Relaxed structures from a DFT study of the asymmetric 46.4° grain boundary (12 -11 5)/(16 -3 -5) (Σ29) in fcc Rh

They can include metastable forms and reference structures, such as a clean host or a free molecule. Learned potentials proposed many of the starting structures, and made any amorphous part.

A form of the boundary (Rh271), relaxed in r2SCAN:
271
Lattice="11.0806 0 -0.009 2.6072 11.0998 -0.0031 1.5749 2.6368 30.8088" pbc="T T T"
Rh 0 0 0
Rh 2.274 1.396 0.086
Rh 4.557 2.817 0.208
Rh 6.846 4.242 0.342
Rh 9.127 5.683 0.464
Rh 11.407 7.095 0.596
Rh 2.6 8.489 0.64
Rh 4.879 9.895 0.765
Rh 4.562 0.232 0.855
Rh 6.849 1.638 1.034
Rh 9.126 3.094 1.123
Rh 11.405 4.499 1.292
Rh 2.59 5.893 1.289
Rh 4.867 7.297 1.442
Rh 7.16 8.74 1.524
Rh 9.459 10.158 1.683
Rh 9.121 0.491 1.814
Rh 11.411 1.888 1.909
Rh 2.587 3.282 1.953
Rh 4.882 4.687 2.094
Rh 7.153 6.139 2.205
Rh 9.447 7.562 2.345
Rh 11.733 8.979 2.482
Rh 2.619 0.667 2.626
Rh 2.925 10.366 2.553
Rh 4.904 2.097 2.789
Rh 7.171 3.508 2.89
Rh 9.462 4.965 3.035
Rh 11.731 6.374 3.228
Rh 2.897 7.751 3.208
Rh 5.187 9.158 3.325
Rh 7.487 10.619 3.404
Rh 7.153 0.932 3.645
Rh 9.455 2.381 3.671
Rh 2.932 5.119 3.812
Rh 11.742 3.793 3.941
Rh 5.168 6.538 3.981
Rh 7.46 8.058 4.091
Rh 9.801 9.442 4.212
Rh 0.707 1.103 4.416
Rh 2.991 2.525 4.448
Rh 12.063 10.882 4.403
Rh 5.223 3.984 4.664
Rh 7.462 5.404 4.709
Rh 9.708 6.89 4.904
Rh 11.952 8.346 5.148
Rh 3.215 9.579 5.059
Rh 5.635 10.937 5.218
Rh 7.515 2.813 5.489
Rh 5.17 1.536 5.611
Rh 9.665 4.336 5.661
Rh 2.983 6.916 5.698
Rh 8.072 10.15 5.871
Rh 5.3 8.086 5.974
Rh 9.963 1.779 6.087
Rh 2.469 4.308 6.242
Rh 11.645 5.983 6.239
Rh 10.257 11.368 6.42
Rh 7.734 7.258 6.48
Rh 2.011 1.685 6.651
Rh 4.766 5.337 6.842
Rh 12.671 10.409 6.967
Rh 7.29 4.745 7.19
Rh 11.405 3.495 7.338
Rh 4.193 10.08 7.336
Rh 9.525 8.726 7.554
Rh 4.03 2.858 7.686
Rh 6.701 9.342 7.665
Rh 12.022 8.018 7.826
Rh 6.541 2.262 7.912
Rh 3.569 7.541 8.114
Rh 9.036 1.619 8.357
Rh 6.147 6.896 8.415
Rh 11.551 1.025 8.502
Rh 8.846 6.261 8.565
Rh 5.836 11.592 8.661
Rh 11.361 5.634 8.785
Rh 8.473 10.935 8.761
Rh 2.903 5.04 8.862
Rh 11.031 10.268 9.077
Rh 5.551 4.43 9.198
Rh 13.61 9.658 9.337
Rh 8.144 3.812 9.458
Rh 5.131 9.081 9.626
Rh 10.674 3.223 9.733
Rh 2.226 2.632 9.804
Rh 7.824 8.45 9.799
Rh 10.404 7.845 9.973
Rh 4.871 1.979 10.067
Rh 13.009 7.204 10.185
Rh 7.428 1.353 10.35
Rh 4.51 6.594 10.444
Rh 12.637 11.849 10.615
Rh 7.15 5.996 10.684
Rh 4.177 11.254 10.785
Rh 9.739 5.389 10.915
Rh 6.825 10.639 10.965
Rh 12.368 4.778 11.079
Rh 9.41 10.024 11.216
Rh 3.868 4.162 11.288
Rh 12.008 9.407 11.451
Rh 6.482 3.551 11.556
Rh 3.516 8.78 11.694
Rh 9.078 2.939 11.814
Rh 6.153 8.187 11.891
Rh 11.704 2.337 11.999
Rh 8.773 7.575 12.115
Rh 3.221 1.723 12.192
Rh 11.373 6.962 12.331
Rh 5.817 1.104 12.457
Rh 2.889 6.343 12.558
Rh 11.024 11.594 12.695
Rh 5.506 5.74 12.772
Rh 13.65 10.98 12.897
Rh 8.114 5.124 13.019
Rh 5.178 10.371 13.1
Rh 10.727 4.512 13.238
Rh 7.777 9.757 13.342
Rh 2.244 3.901 13.439
Rh 4.853 3.298 13.645
Rh 10.379 9.142 13.565
Rh 12.984 8.534 13.794
Rh 7.459 2.667 13.919
Rh 4.521 7.92 14.008
Rh 10.071 2.059 14.137
Rh 7.132 7.309 14.231
Rh 1.588 1.452 14.333
Rh 9.741 6.687 14.467
Rh 6.792 11.95 14.552
Rh 12.347 6.081 14.677
Rh 9.412 11.321 14.804
Rh 3.877 5.471 14.9
Rh 12.016 10.71 15.024
Rh 6.481 4.861 15.124
Rh 3.541 10.1 15.237
Rh 9.09 4.24 15.357
Rh 6.148 9.494 15.453
Rh 11.696 3.633 15.573
Rh 8.757 8.873 15.687
Rh 3.222 3.024 15.786
Rh 11.361 8.263 15.911
Rh 5.826 2.412 16.007
Rh 2.891 7.653 16.133
Rh 8.446 1.784 16.259
Rh 5.497 7.047 16.343
Rh 13.65 12.282 16.477
Rh 8.106 6.425 16.579
Rh 5.167 11.674 16.673
Rh 10.717 5.813 16.802
Rh 7.778 11.066 16.891
Rh 2.254 5.2 17.016
Rh 4.859 4.591 17.245
Rh 10.385 10.435 17.165
Rh 12.994 9.833 17.371
Rh 7.46 3.977 17.468
Rh 4.511 9.222 17.573
Rh 10.06 3.363 17.71
Rh 7.124 8.61 17.791
Rh 1.588 2.754 17.913
Rh 9.731 7.994 18.038
Rh 4.214 2.14 18.115
Rh 12.349 7.391 18.252
Rh 9.421 12.629 18.353
Rh 3.865 6.772 18.48
Rh 12.017 12.011 18.619
Rh 6.465 6.159 18.695
Rh 3.534 11.397 18.812
Rh 9.085 5.547 18.919
Rh 6.16 10.795 18.996
Rh 11.722 4.954 19.116
Rh 8.756 10.183 19.255
Rh 3.229 4.327 19.36
Rh 11.37 9.572 19.522
Rh 5.828 3.71 19.594
Rh 2.87 8.956 19.731
Rh 8.412 3.094 19.845
Rh 5.499 8.345 19.895
Rh 11.06 2.48 20.025
Rh 8.087 7.738 20.126
Rh 2.601 1.885 20.195
Rh 10.728 7.14 20.367
Rh 7.81 12.38 20.461
Rh 2.229 6.53 20.626
Rh 10.367 11.755 20.744
Rh 4.834 5.889 20.838
Rh 7.413 5.284 21.011
Rh 13.012 11.102 21.006
Rh 4.564 10.511 21.078
Rh 10.107 4.653 21.184
Rh 7.093 9.922 21.353
Rh 1.628 4.076 21.473
Rh 9.686 9.304 21.612
Rh 4.207 3.466 21.734
Rh 12.335 8.694 21.948
Rh 6.765 2.799 22.049
Rh 3.877 8.099 22.025
Rh 9.402 2.142 22.149
Rh 6.392 7.472 22.245
Rh 3.687 12.709 22.309
Rh 9.091 6.838 22.396
Rh 6.202 12.114 22.453
Rh 11.669 6.192 22.696
Rh 8.697 11.472 22.899
Rh 3.216 5.716 22.985
Rh 8.537 4.391 23.145
Rh 11.208 10.876 23.125
Rh 5.713 5.008 23.256
Rh 11.044 3.654 23.475
Rh 3.833 10.239 23.472
Rh 7.947 8.989 23.62
Rh 2.567 3.325 23.844
Rh 10.471 8.397 23.968
Rh 13.227 12.049 24.16
Rh 7.504 6.476 24.33
Rh 4.98 2.366 24.39
Rh 3.592 7.751 24.571
Rh 12.769 9.425 24.568
Rh 5.275 11.955 24.723
Rh 9.938 5.647 24.837
Rh 7.165 3.584 24.939
Rh 12.255 6.818 25.113
Rh 5.572 9.397 25.149
Rh 10.068 12.198 25.199
Rh 7.723 10.921 25.321
Rh 9.603 2.797 25.592
Rh 3.285 5.388 25.662
Rh 12.023 4.155 25.751
Rh 5.53 6.844 25.906
Rh 7.775 8.33 26.102
Rh 10.015 9.75 26.146
Rh 3.175 2.852 26.407
Rh 12.247 11.208 26.362
Rh 14.53 12.631 26.395
Rh 5.437 4.292 26.598
Rh 7.778 5.676 26.72
Rh 10.07 7.196 26.829
Rh 3.496 9.941 26.87
Rh 12.306 8.615 26.998
Rh 5.783 11.353 27.139
Rh 8.085 12.802 27.166
Rh 7.751 3.115 27.407
Rh 10.05 4.575 27.485
Rh 12.341 5.983 27.602
Rh 3.507 7.359 27.582
Rh 5.776 8.769 27.775
Rh 8.067 10.226 27.92
Rh 10.334 11.637 28.021
Rh 12.619 13.067 28.184
Rh 12.313 3.368 28.257
Rh 3.505 4.755 28.329
Rh 5.791 6.172 28.465
Rh 8.084 7.595 28.605
Rh 10.356 9.047 28.716
Rh 12.651 10.452 28.857
Rh 3.827 11.846 28.901
Rh 6.117 13.243 28.996
Rh 5.779 3.576 29.128
Rh 8.078 4.994 29.286
Rh 10.371 6.437 29.368
Rh 12.648 7.841 29.521
Rh 3.833 9.235 29.519
Rh 6.112 10.64 29.687
Rh 8.389 12.096 29.777
Rh 10.359 3.839 30.046
Rh 10.676 13.502 29.955
Rh 12.638 5.245 30.171
Rh 3.83 6.638 30.214
Rh 6.111 8.051 30.347
Rh 8.392 9.492 30.469
Rh 10.681 10.917 30.602
Rh 12.964 12.338 30.724

A form of the boundary (Rh283), relaxed in r2SCAN:
283
Lattice="11.0806 0 -0.0049 2.6072 11.0998 -0.0117 0.2187 -1.328 32.1293" pbc="T T T"
Rh 1.141 0.709 0.067
Rh 3.422 2.121 0.194
Rh 5.712 3.535 0.297
Rh 7.982 4.956 0.397
Rh 10.26 6.376 0.489
Rh 12.549 7.793 0.593
Rh 3.75 9.214 0.711
Rh 6.021 10.624 0.848
Rh 5.708 0.938 0.949
Rh 7.992 2.349 1.086
Rh 10.263 3.759 1.191
Rh 1.467 5.186 1.285
Rh 3.75 6.61 1.369
Rh 6.026 8.024 1.487
Rh 8.302 9.443 1.598
Rh 10.606 10.852 1.726
Rh 10.268 1.156 1.86
Rh 1.465 2.574 1.982
Rh 3.747 4.004 2.062
Rh 6.031 5.42 2.176
Rh 8.298 6.846 2.275
Rh 10.59 8.255 2.355
Rh 12.888 9.664 2.498
Rh 1.45 -0.022 2.652
Rh 3.748 1.394 2.752
Rh 6.036 2.815 2.854
Rh 8.311 4.237 2.981
Rh 10.581 5.654 3.033
Rh 1.804 7.07 3.16
Rh 4.077 8.48 3.28
Rh 6.346 9.89 3.411
Rh 6.042 0.22 3.484
Rh 8.316 1.63 3.676
Rh 10.588 3.032 3.753
Rh 1.787 4.458 3.851
Rh 4.073 5.886 3.933
Rh 6.334 7.296 4.075
Rh 8.63 8.718 4.142
Rh 10.944 10.13 4.254
Rh 10.569 0.454 4.488
Rh 1.79 1.84 4.555
Rh 4.061 3.28 4.615
Rh 6.354 4.692 4.739
Rh 8.606 6.122 4.841
Rh 10.916 7.539 4.873
Rh 13.224 8.955 5.077
Rh 4.385 10.356 5.223
Rh 4.109 0.662 5.297
Rh 6.376 2.078 5.431
Rh 8.644 3.474 5.567
Rh 10.887 4.925 5.553
Rh 2.128 6.339 5.723
Rh 4.374 7.776 5.878
Rh 6.669 9.158 5.966
Rh 8.986 10.575 5.975
Rh 8.592 0.906 6.381
Rh 10.927 2.26 6.401
Rh 2.099 3.688 6.459
Rh 4.388 5.17 6.472
Rh 6.628 6.583 6.67
Rh 8.939 8.039 6.697
Rh 11.311 9.355 6.745
Rh 2.219 1.066 7.065
Rh 4.478 2.593 7.114
Rh 10.869 -0.274 7.2
Rh 6.711 3.975 7.329
Rh 11.185 6.788 7.311
Rh 8.896 5.461 7.402
Rh 2.41 8.262 7.717
Rh 4.627 -0.175 7.838
Rh 4.717 9.645 7.812
Rh 11.108 4.272 8.013
Rh 8.943 2.836 8.193
Rh 2.481 5.454 8.301
Rh 9.812 10.331 8.409
Rh 4.592 7.095 8.479
Rh 6.576 1.688 8.637
Rh 6.989 8.391 8.594
Rh 4.754 4.564 8.926
Rh 1.362 2.369 9.02
Rh 9.517 7.534 9.156
Rh 3.905 1.709 9.345
Rh 6.851 5.879 9.275
Rh 9.217 0.489 9.43
Rh 12.112 7.014 9.578
Rh 0.699 -0.139 9.695
Rh 9.096 4.926 9.94
Rh 5.924 10.333 10.068
Rh 11.581 4.544 10.4
Rh 11.14 9.19 10.442
Rh 8.489 9.691 10.362
Rh 2.95 3.832 10.485
Rh 2.798 8.506 10.543
Rh 5.7 3.101 10.672
Rh 8.237 2.584 10.758
Rh 5.358 7.82 10.863
Rh 10.824 2.003 11.009
Rh 7.928 7.253 11.222
Rh 2.324 1.375 11.315
Rh 4.981 0.758 11.516
Rh 10.5 6.655 11.485
Rh 7.57 0.201 11.675
Rh 4.694 5.394 11.723
Rh 2.115 6.046 11.677
Rh 10.202 -0.435 11.839
Rh 7.293 4.79 11.928
Rh 4.316 10.022 12.122
Rh 9.882 4.15 12.316
Rh 6.907 9.418 12.395
Rh 1.409 3.547 12.594
Rh 9.546 8.841 12.622
Rh 4.003 2.931 12.764
Rh 12.184 8.238 12.788
Rh 6.626 2.336 12.968
Rh 3.72 7.587 12.99
Rh 9.231 1.717 13.148
Rh 6.285 6.952 13.262
Rh 0.738 1.101 13.4
Rh 8.874 6.358 13.522
Rh 3.353 0.49 13.637
Rh 5.967 -0.099 13.838
Rh 11.508 5.743 13.752
Rh 3.068 5.137 13.953
Rh 11.189 10.396 14.026
Rh 5.657 4.525 14.136
Rh 2.703 9.771 14.254
Rh 8.252 3.903 14.385
Rh 5.299 9.158 14.504
Rh 10.855 3.28 14.659
Rh 7.919 8.554 14.711
Rh 2.387 2.682 14.874
Rh 10.538 7.945 14.916
Rh 4.994 2.073 15.08
Rh 2.067 7.329 15.133
Rh 7.602 1.456 15.299
Rh 4.668 6.707 15.383
Rh 10.204 0.845 15.515
Rh 7.267 6.093 15.627
Rh 1.737 0.238 15.741
Rh 9.872 5.493 15.825
Rh 4.341 -0.373 15.962
Rh 12.486 4.871 16.059
Rh 9.551 10.114 16.166
Rh 4.02 4.249 16.303
Rh 12.155 9.504 16.387
Rh 6.625 3.648 16.501
Rh 3.688 8.897 16.613
Rh 9.224 3.034 16.745
Rh 6.29 8.285 16.829
Rh 11.825 2.412 16.995
Rh 8.898 7.668 17.048
Rh 3.354 1.796 17.212
Rh 11.506 7.06 17.254
Rh 5.973 1.187 17.417
Rh 3.038 6.461 17.469
Rh 8.593 0.583 17.624
Rh 5.64 5.839 17.744
Rh 11.189 -0.03 17.874
Rh 8.236 5.216 17.992
Rh 2.703 -0.654 18.102
Rh 10.825 4.605 18.175
Rh 7.925 9.841 18.29
Rh 2.384 3.998 18.376
Rh 10.54 9.252 18.492
Rh 5.018 3.384 18.606
Rh 13.154 8.64 18.728
Rh 7.607 2.789 18.866
Rh 4.661 8.024 18.98
Rh 10.173 2.154 19.138
Rh 7.266 7.405 19.16
Rh 1.708 1.503 19.34
Rh 9.889 6.811 19.364
Rh 4.346 0.901 19.506
Rh 12.483 6.195 19.534
Rh 6.986 0.323 19.733
Rh 4.01 5.591 19.812
Rh 9.576 -0.28 20.006
Rh 6.599 4.951 20.201
Rh 3.69 10.176 20.289
Rh 9.198 4.348 20.405
Rh 11.777 3.696 20.451
Rh 6.322 9.541 20.454
Rh 3.393 3.086 20.643
Rh 8.911 8.983 20.612
Rh 11.568 8.367 20.813
Rh 5.965 2.488 20.906
Rh 3.068 7.739 21.119
Rh 8.535 1.921 21.265
Rh 5.655 7.157 21.371
Rh 8.193 6.64 21.456
Rh 11.094 1.235 21.586
Rh 10.942 5.91 21.643
Rh 2.752 0.552 21.687
Rh 2.311 5.197 21.728
Rh 5.403 0.051 21.766
Rh 7.968 -0.592 22.06
Rh 4.797 4.815 22.188
Rh 13.193 9.881 22.433
Rh 1.78 2.727 22.55
Rh 4.675 9.253 22.698
Rh 9.987 8.032 22.783
Rh 7.041 3.862 22.853
Rh 4.375 2.207 22.972
Rh 12.53 7.373 23.108
Rh 9.138 5.177 23.202
Rh 6.904 1.351 23.534
Rh 7.316 8.053 23.491
Rh 9.3 2.646 23.649
Rh 4.08 -0.589 23.72
Rh 11.411 4.287 23.827
Rh 4.949 6.905 23.935
Rh 2.784 5.469 24.116
Rh 9.176 0.097 24.316
Rh 9.265 9.916 24.29
Rh 11.483 1.479 24.411
Rh 4.996 4.28 24.726
Rh 2.707 2.953 24.817
Rh 7.181 5.766 24.799
Rh 3.023 10.016 24.928
Rh 9.414 7.148 25.014
Rh 11.674 8.676 25.063
Rh 2.581 0.387 25.383
Rh 4.954 1.702 25.431
Rh 7.264 3.158 25.458
Rh 9.504 4.572 25.656
Rh 11.793 6.054 25.669
Rh 2.965 7.481 25.727
Rh 5.3 8.835 25.747
Rh 4.906 -0.834 26.154
Rh 7.224 0.583 26.162
Rh 9.518 1.966 26.25
Rh 11.764 3.402 26.405
Rh 3.005 4.816 26.576
Rh 5.248 6.268 26.561
Rh 7.516 7.664 26.697
Rh 9.783 9.08 26.831
Rh 9.507 -0.615 26.905
Rh 0.668 0.787 27.052
Rh 2.977 2.203 27.255
Rh 5.287 3.62 27.287
Rh 7.539 5.05 27.389
Rh 9.832 6.461 27.513
Rh 12.102 7.901 27.573
Rh 3.323 9.287 27.64
Rh 2.948 -0.388 27.874
Rh 5.262 1.024 27.986
Rh 7.558 2.446 28.053
Rh 9.82 3.855 28.195
Rh 12.105 5.283 28.277
Rh 3.304 6.71 28.375
Rh 5.576 8.111 28.452
Rh 7.85 9.521 28.644
Rh 7.546 -0.148 28.717
Rh 9.815 1.261 28.848
Rh 12.088 2.671 28.969
Rh 3.312 4.087 29.095
Rh 5.582 5.504 29.147
Rh 7.856 6.926 29.274
Rh 10.145 8.348 29.376
Rh 12.443 9.763 29.477
Rh 1.004 0.077 29.63
Rh 3.303 1.486 29.773
Rh 5.595 2.896 29.854
Rh 7.861 4.322 29.952
Rh 10.145 5.738 30.066
Rh 12.427 7.168 30.146
Rh 3.624 8.585 30.268
Rh 3.287 -1.111 30.402
Rh 5.59 0.298 30.53
Rh 7.867 1.717 30.641
Rh 10.142 3.131 30.759
Rh 12.425 4.556 30.843
Rh 3.629 5.983 30.937
Rh 5.9 7.393 31.042
Rh 8.185 8.804 31.179
Rh 7.871 -0.883 31.28
Rh 10.142 0.527 31.417
Rh 1.344 1.948 31.535
Rh 3.632 3.365 31.639
Rh 5.91 4.786 31.731
Rh 8.18 6.206 31.831
Rh 10.47 7.62 31.934
Rh 12.752 9.032 32.062
